Relaxed structures: Pm-3m TiRu(100) on Fm-3m BaTe(100)

5 cells of TiRu(100) on 2 of BaTe(100), with [02-1] along [001]; the film is strained by +2.5% and +2.5% in the plane and −0.6% along its normal. The learned potential PET-MAD placed the film on the substrate, for up to three pairs of terminations. DFT then relaxed up to 6 Å on each side of the interface, with the rest of the substrate held and the rest of the film rigid, and the same atoms of each slab alone.

The interface (12 Ba, 20 Ru, 12 Te and 20 Ti atoms), relaxed in r2SCAN+rVV10:
64
Lattice="4.9642 4.9642 0 -4.9642 4.9642 0 0 0 44.8" pbc="T T F"
Te 0.005 0.005 7.247
Te 0.005 4.969 7.247
Ba -2.476 2.485 7.327
Ba -2.476 7.449 7.327
Ba 0.006 0.006 10.728
Te -2.478 2.489 10.748
Te 2.486 2.489 10.748
Ba 0.006 4.97 10.728
Te 0 0 14.25
Ba -2.482 2.482 14.25
Ba 2.482 2.482 14.25
Te 0 4.964 14.25
Ba 0 0 17.76
Te -2.482 2.482 17.76
Te 2.482 2.482 17.76
Ba 0 4.964 17.76
Te 0.003 4.95 21.235
Ba -2.478 7.432 21.272
Ba 2.485 7.432 21.272
Te 0.004 9.915 21.255
Ba 0.007 4.929 24.723
Ba 0.01 9.902 24.696
Te -2.47 7.416 24.831
Te 2.487 7.411 24.831
Ru 1.085 2.885 27.227
Ru -2.023 3.846 27.228
Ru 2.047 5.99 27.227
Ru -1.059 6.955 27.227
Ru 0.013 9.88 27.372
Ti -0.969 1.989 28.522
Ti 2.94 3.935 28.523
Ti 0.013 4.916 28.458
Ti -2.914 5.898 28.522
Ti 0.994 7.843 28.523
Ru 0.995 2.936 30.146
Ru -1.966 3.933 30.146
Ru 1.992 5.898 30.146
Ru -0.969 6.894 30.146
Ru 0.013 9.88 30.16
Ti -0.979 1.933 31.567
Ti 2.995 3.922 31.567
Ti 0.013 4.915 31.555
Ti -2.969 5.907 31.567
Ti 1.006 7.896 31.567
Ru 1.006 2.928 33.134
Ru -1.972 3.921 33.134
Ru 1.999 5.907 33.134
Ru -0.98 6.899 33.134
Ru 0.013 9.878 33.134
Ti -0.978 1.938 34.612
Ti 2.994 3.923 34.612
Ti 0.015 4.916 34.612
Ti -2.964 5.909 34.612
Ti 1.008 7.895 34.612
Ru 1.007 2.924 36.214
Ru -1.971 3.917 36.214
Ru 2 5.902 36.214
Ru -0.978 6.895 36.214
Ru 0.014 9.874 36.214
Ti -0.974 1.94 37.539
Ti 2.997 3.926 37.539
Ti 0.018 4.919 37.539
Ti -2.96 5.911 37.539
Ti 1.011 7.897 37.539

The strained slab of Pm-3m TiRu(100) alone (20 Ru and 20 Ti atoms), relaxed in r2SCAN+rVV10:
40
Lattice="4.9642 4.9642 0 -4.9642 4.9642 0 0 0 24" pbc="T T F"
Ru 1.006 2.926 6.891
Ru -1.973 3.919 6.891
Ru 1.998 5.905 6.891
Ru -0.98 6.898 6.891
Ru 0.013 9.876 6.891
Ti -0.981 1.934 8.093
Ti 2.991 3.92 8.093
Ti 0.012 4.913 8.093
Ti -2.966 5.905 8.093
Ti 1.005 7.891 8.093
Ru 1.005 2.927 9.745
Ru -1.974 3.92 9.745
Ru 1.998 5.906 9.745
Ru -0.981 6.899 9.745
Ru 0.012 9.877 9.745
Ti -0.981 1.935 11.151
Ti 2.99 3.92 11.151
Ti 0.012 4.913 11.151
Ti -2.967 5.906 11.151
Ti 1.005 7.892 11.151
Ru 1.005 2.927 12.723
Ru -1.974 3.92 12.723
Ru 1.998 5.906 12.723
Ru -0.981 6.899 12.723
Ru 0.012 9.877 12.723
Ti -0.979 1.937 14.2
Ti 2.992 3.923 14.2
Ti 0.014 4.915 14.2
Ti -2.965 5.908 14.2
Ti 1.006 7.894 14.2
Ru 1.006 2.923 15.803
Ru -1.973 3.916 15.803
Ru 1.999 5.902 15.803
Ru -0.98 6.894 15.803
Ru 0.013 9.873 15.803
Ti -0.976 1.939 17.128
Ti 2.996 3.925 17.128
Ti 0.017 4.918 17.128
Ti -2.962 5.911 17.128
Ti 1.01 7.896 17.128

The interface (12 Ba, 20 Ru, 12 Te and 20 Ti atoms), relaxed in r2SCAN+rVV10:
64
Lattice="4.9642 4.9642 0 -4.9642 4.9642 0 0 0 44.8" pbc="T T F"
Te 0.005 0.005 7.053
Ba -2.476 2.485 7.132
Te 0.005 4.969 7.053
Ba -2.476 7.449 7.132
Ba 0.006 0.006 10.533
Ba 0.006 4.97 10.533
Te -2.478 2.489 10.554
Te 2.486 2.489 10.554
Te 0 0 14.055
Ba -2.482 2.482 14.055
Ba 2.482 2.482 14.055
Te 0 4.964 14.055
Ba 0 0 17.565
Te -2.482 2.482 17.565
Te 2.482 2.482 17.565
Ba 0 4.964 17.565
Te 0.001 4.966 21.01
Te 0.002 0.002 21.082
Ba -2.481 2.484 21.093
Ba 2.484 2.484 21.093
Ba 0.003 4.968 24.397
Ba 0.003 0.004 24.512
Te -2.479 2.486 24.724
Te 2.485 2.486 24.724
Ti 1.14 2.959 27.392
Ti -2.005 3.834 27.393
Ti 2.013 6.104 27.393
Ti -1.133 6.979 27.392
Ti 0.004 0.005 27.685
Ru -0.981 2.017 28.837
Ru 2.956 3.985 28.837
Ru 0.004 4.969 28.757
Ru -2.948 5.953 28.837
Ru 0.989 7.921 28.837
Ti 0.989 3 30.415
Ti -1.965 3.984 30.415
Ti 1.973 5.954 30.415
Ti -0.981 6.938 30.415
Ti 0.004 0.005 30.468
Ru -0.991 2.004 31.865
Ru 2.969 3.974 31.865
Ru 0.004 4.969 31.852
Ru -2.961 5.965 31.865
Ru 1 7.934 31.865
Ti 0.003 0.004 33.438
Ti 0.996 2.983 33.438
Ti -1.982 3.976 33.438
Ti 1.989 5.962 33.438
Ti -0.99 6.954 33.438
Ru -0.985 1.992 34.88
Ru 2.987 3.978 34.88
Ru 0.008 4.971 34.88
Ru -2.97 5.963 34.88
Ru 1.001 7.949 34.88
Ti 1 2.981 36.532
Ti -1.978 3.974 36.532
Ti -4.957 4.967 36.532
Ti 1.993 5.96 36.532
Ti -0.986 6.952 36.532
Ru -0.983 1.99 37.721
Ru 2.988 3.975 37.721
Ru 0.009 4.968 37.721
Ru -2.969 5.961 37.721
Ru 1.002 7.947 37.721

The strained slab of Pm-3m TiRu(100) alone (20 Ru and 20 Ti atoms), relaxed in r2SCAN+rVV10:
40
Lattice="4.9642 4.9642 0 -4.9642 4.9642 0 0 0 24" pbc="T T F"
Ti 0.005 0.006 6.887
Ti 0.998 2.984 6.887
Ti -1.981 3.977 6.887
Ti 1.99 5.963 6.887
Ti -0.988 6.956 6.887
Ru -0.988 1.991 8.208
Ru 2.983 3.977 8.208
Ru 0.005 4.97 8.208
Ru -2.974 5.963 8.208
Ru 0.998 7.949 8.208
Ti 0.005 0.006 9.841
Ti 0.998 2.985 9.841
Ti -1.981 3.977 9.841
Ti 1.99 5.963 9.84
Ti -0.988 6.956 9.841
Ru -0.989 1.992 11.263
Ru 2.983 3.977 11.263
Ru 0.004 4.97 11.263
Ru -2.974 5.963 11.263
Ru 0.997 7.949 11.263
Ti 0.002 0.006 12.846
Ti 0.995 2.984 12.846
Ti -1.983 3.977 12.846
Ti 1.988 5.963 12.846
Ti -0.99 6.956 12.846
Ru -0.985 1.993 14.288
Ru 2.986 3.979 14.288
Ru 0.007 4.972 14.288
Ru -2.971 5.965 14.288
Ru 1 7.95 14.288
Ti 0.999 2.982 15.94
Ti -1.979 3.975 15.94
Ti -4.958 4.968 15.94
Ti 1.992 5.961 15.94
Ti -0.986 6.954 15.94
Ru -0.984 1.991 17.129
Ru 2.987 3.977 17.129
Ru 0.009 4.969 17.129
Ru -2.97 5.962 17.129
Ru 1.002 7.948 17.129
